Relaxed surfaces of Sc2TeO2 (I4/mmm)

Miller indices refer to the conventional cell with roughly a = 3.7 Å, c = 12.2 Å. A slab's termination, or an adsorbate's site, needn't be the most stable one. Unless it was free, the lattice is the bulk crystal's, which may come from another functional.

A (001) slab (12 O, 12 Sc and 6 Te atoms), relaxed in r2SCAN+rVV10:
30
Lattice="5.2356 0 0 0 5.2356 0 0 0 32.4621" pbc="T T F"
Te 0 0 7.558
Sc 2.618 0 9.42
Sc 0 2.618 9.42
O 1.335 1.335 10.378
O 3.9 1.335 10.378
O 1.335 3.9 10.378
O 3.9 3.9 10.378
Sc 0 0 11.28
Sc 2.618 2.618 11.41
Te 2.618 0 13.306
Te 0 2.618 13.305
Sc 0 0 15.253
Sc 2.618 2.618 15.265
O 1.308 1.309 16.231
O 3.927 1.309 16.231
O 1.308 3.927 16.231
O 3.927 3.927 16.231
Sc 2.618 0 17.197
Sc 0 2.618 17.21
Te 0 0 19.157
Te 2.618 2.618 19.156
Sc 2.618 0 21.052
Sc 0 2.618 21.182
O 1.335 1.283 22.084
O 3.9 1.283 22.084
O 1.335 3.953 22.084
O 3.9 3.953 22.084
Sc 0 0 23.042
Sc 2.618 2.618 23.042
Te 0 2.618 24.904

A (215) slab (16 O, 16 Sc and 8 Te atoms), relaxed in r2SCAN+rVV10 with the first 16 atoms held:
40
Lattice="8.2782 0 0 -4.1391 7.1695 0 0 0 25.268" pbc="T T F"
Te 3.311 3.823 10.606
O 2.483 0.478 10.944
Sc 0.828 1.749 11.059
Sc 2.483 6.853 11.506
O 4.967 0.955 11.62
Te 0 4.779 11.958
O -0.828 1.433 12.296
Sc 5.795 2.705 12.411
Sc 3.311 0.639 12.857
O 1.656 1.911 12.972
Te -3.311 5.735 13.31
O 4.139 2.389 13.648
Sc 2.483 3.661 13.762
Sc 0 1.595 14.209
O -1.656 2.867 14.324
Te 1.656 6.691 14.662
Te 5.538 2.013 7.438
O 2.236 5.406 7.514
Sc 3.693 4.092 7.756
Te 1.191 2.173 8.091
O 4.727 5.676 8.226
Sc 3.198 7.053 8.338
Sc 0.785 5.039 8.836
O -0.817 6.168 8.899
Sc 4.082 0.749 9.656
O 1.635 6.707 9.658
Sc -2.535 6.004 9.928
O 8.218 0.066 10.251
O 0.888 3.278 15.017
Sc -0.776 4.511 15.34
Sc 5.024 2.595 15.612
O 3.332 3.808 15.61
O -2.494 4.346 16.369
Sc 4.182 5.475 16.432
Sc 1.769 3.461 16.93
O 0.24 4.839 17.042
Te -0.363 1.172 17.177
Sc 1.274 6.422 17.512
Te 3.568 1.331 17.83
O 2.731 5.108 17.754

A (101) slab (16 O, 16 Sc and 8 Te atoms), relaxed in r2SCAN+rVV10 with the first 18 atoms held:
40
Lattice="6.4127 0 0 2.1373 7.0891 0 0 0 29.0194" pbc="T T F"
O 2.138 1.289 11.862
O 3.206 4.833 11.862
Sc 3.56 2.794 12.155
Sc 4.628 6.338 12.155
Sc 0.716 1.718 13.334
Sc 1.784 5.262 13.334
O 2.138 3.222 13.627
O 3.206 6.767 13.627
Te 4.275 0.644 14.51
Te 5.344 4.189 14.51
O 1.069 1.611 15.392
O 2.138 5.156 15.392
Sc 2.491 3.116 15.685
Sc 3.56 6.66 15.685
Sc 6.06 2.04 16.864
Sc 7.128 5.584 16.864
O 0 0 17.157
O 1.069 3.544 17.157
Te 8.339 7.044 7.633
O 3.111 1.011 8.326
O 4.348 4.434 8.251
Sc 5.572 6.1 8.525
Sc 4.542 2.406 8.673
Sc 2.958 4.935 9.711
Sc 1.76 1.344 9.782
O 3.217 2.896 10.095
O 4.329 6.42 10.11
Te 6.612 3.894 10.405
Te 5.316 0.466 11.219
Te 4.303 4.367 17.8
Te 3.007 0.94 18.614
O 6.403 1.937 18.925
O 7.428 5.502 18.909
Sc 1.447 3.489 19.238
Sc 2.386 6.987 19.308
Sc 5.078 2.427 20.346
Sc 6.185 5.822 20.494
O 6.508 3.823 20.694
O 5.271 0.4 20.768
Te 3.417 4.878 21.387

A (101) slab (24 O, 24 Sc and 12 Te atoms), relaxed in r2SCAN+rVV10 with the first 18 atoms held:
60
Lattice="6.4127 0 0 2.1373 7.0891 0 0 0 36.0791" pbc="T T F"
O 1.069 1.611 15.392
O 2.138 5.156 15.392
Sc 2.491 3.116 15.685
Sc 3.56 6.66 15.685
Sc 6.06 2.04 16.864
Sc 7.128 5.584 16.864
O 0 0 17.157
O 1.069 3.544 17.157
Te 3.207 0.967 18.04
Te 4.275 4.511 18.04
O 6.413 1.933 18.922
O 7.482 5.478 18.922
Sc 1.422 3.438 19.215
Sc 2.491 6.982 19.215
Sc 4.991 2.362 20.394
Sc 6.06 5.906 20.394
O 5.344 0.322 20.687
O 6.413 3.867 20.687
Te 6.171 0.011 7.583
O 4.28 4.465 8.137
O 3.084 1.023 8.229
Sc 5.536 6.11 8.425
Sc 4.505 2.446 8.545
Sc 2.925 4.955 9.623
Sc 1.74 1.352 9.684
O 3.213 2.897 10.007
O 4.316 6.435 10.025
Te 6.61 3.872 10.181
Te 5.272 0.424 11.279
O 2.088 1.296 11.807
O 3.193 4.858 11.759
Sc 3.508 2.804 12.053
Sc 4.614 6.362 12.082
Sc 0.742 1.691 13.326
Sc 1.839 5.268 13.303
O 2.172 3.222 13.59
O 3.254 6.746 13.636
Te 5.474 4.139 14.049
Te 4.203 0.636 14.753
Te 3.279 4.842 21.326
Te 2.008 1.339 22.03
O 6.365 5.82 22.444
O 5.31 2.256 22.489
Sc 5.643 0.209 22.776
Sc 6.74 3.787 22.754
Sc 3.974 2.673 24.026
Sc 5.006 6.205 23.997
O 4.289 0.619 24.32
O 5.394 4.181 24.272
Te 2.21 5.054 24.801
Te 0.872 1.606 25.899
O 4.269 2.581 26.072
O 5.304 6.132 26.055
Sc 5.742 4.126 26.395
Sc 4.557 0.522 26.456
Sc 2.977 3.032 27.534
Sc 4.084 6.457 27.654
O 3.202 1.013 27.942
O 4.398 4.454 27.85
Te 7.724 5.466 28.496

A (105) slab (24 O, 24 Sc and 12 Te atoms), relaxed in r2SCAN+rVV10 with the first 22 atoms held:
60
Lattice="7.4042 0 0 -1.8511 10.9512 0 0 0 26.7738" pbc="T T F"
Te 1.851 4.694 11.408
Te 5.553 4.694 11.408
O 0 9.387 11.903
O 3.702 9.387 11.903
Sc 0 7.303 12.07
Sc 3.702 7.303 12.07
Sc 1.851 9.907 12.724
Sc 5.553 9.907 12.724
O 1.851 7.823 12.892
O 5.553 7.823 12.892
Te 1.851 1.565 13.387
Te 5.553 1.565 13.387
O 0 6.258 13.882
O 3.702 6.258 13.882
Sc 0 4.174 14.049
Sc 3.702 4.174 14.049
Sc 1.851 6.778 14.703
Sc 5.553 6.778 14.703
O 1.851 4.694 14.871
O 5.553 4.694 14.871
Te 0 9.387 15.366
Te 3.702 9.387 15.366
Te 0.067 0.811 6.929
O 5.616 4.719 7.952
O 1.847 4.783 8.036
Sc 5.732 2.693 8.228
Sc 1.722 2.738 8.27
O 3.73 3.019 8.777
Sc 3.76 5.113 8.764
Sc -0.005 5.32 8.816
Te 1.736 8.238 9.036
O 0.004 3.287 9.178
Te 5.431 7.706 9.464
O 1.86 1.536 9.943
O 5.565 1.498 9.908
Sc 3.701 10.321 10.096
Sc 0.002 10.363 10.105
Sc 3.729 2.054 10.7
Sc -0.007 2.005 10.832
O 3.708 0.003 10.897
O 5.55 10.892 10.887
Sc 0.007 1.124 15.942
O 3.696 3.127 15.877
O 0.003 3.189 15.887
Sc 3.676 1.076 16.074
Sc 5.551 3.718 16.669
Sc 1.852 3.76 16.678
O 5.544 1.594 16.831
O 1.839 1.632 16.866
Te 0.122 6.375 17.31
O 5.549 10.794 17.595
Te 3.817 5.843 17.737
O 3.675 0.111 17.997
Sc 5.558 8.762 17.958
Sc 1.793 8.968 18.01
Sc 1.672 0.437 18.546
Sc 5.682 0.391 18.504
O 3.706 9.298 18.738
O -0.063 9.362 18.821
Te -0.067 2.318 19.845
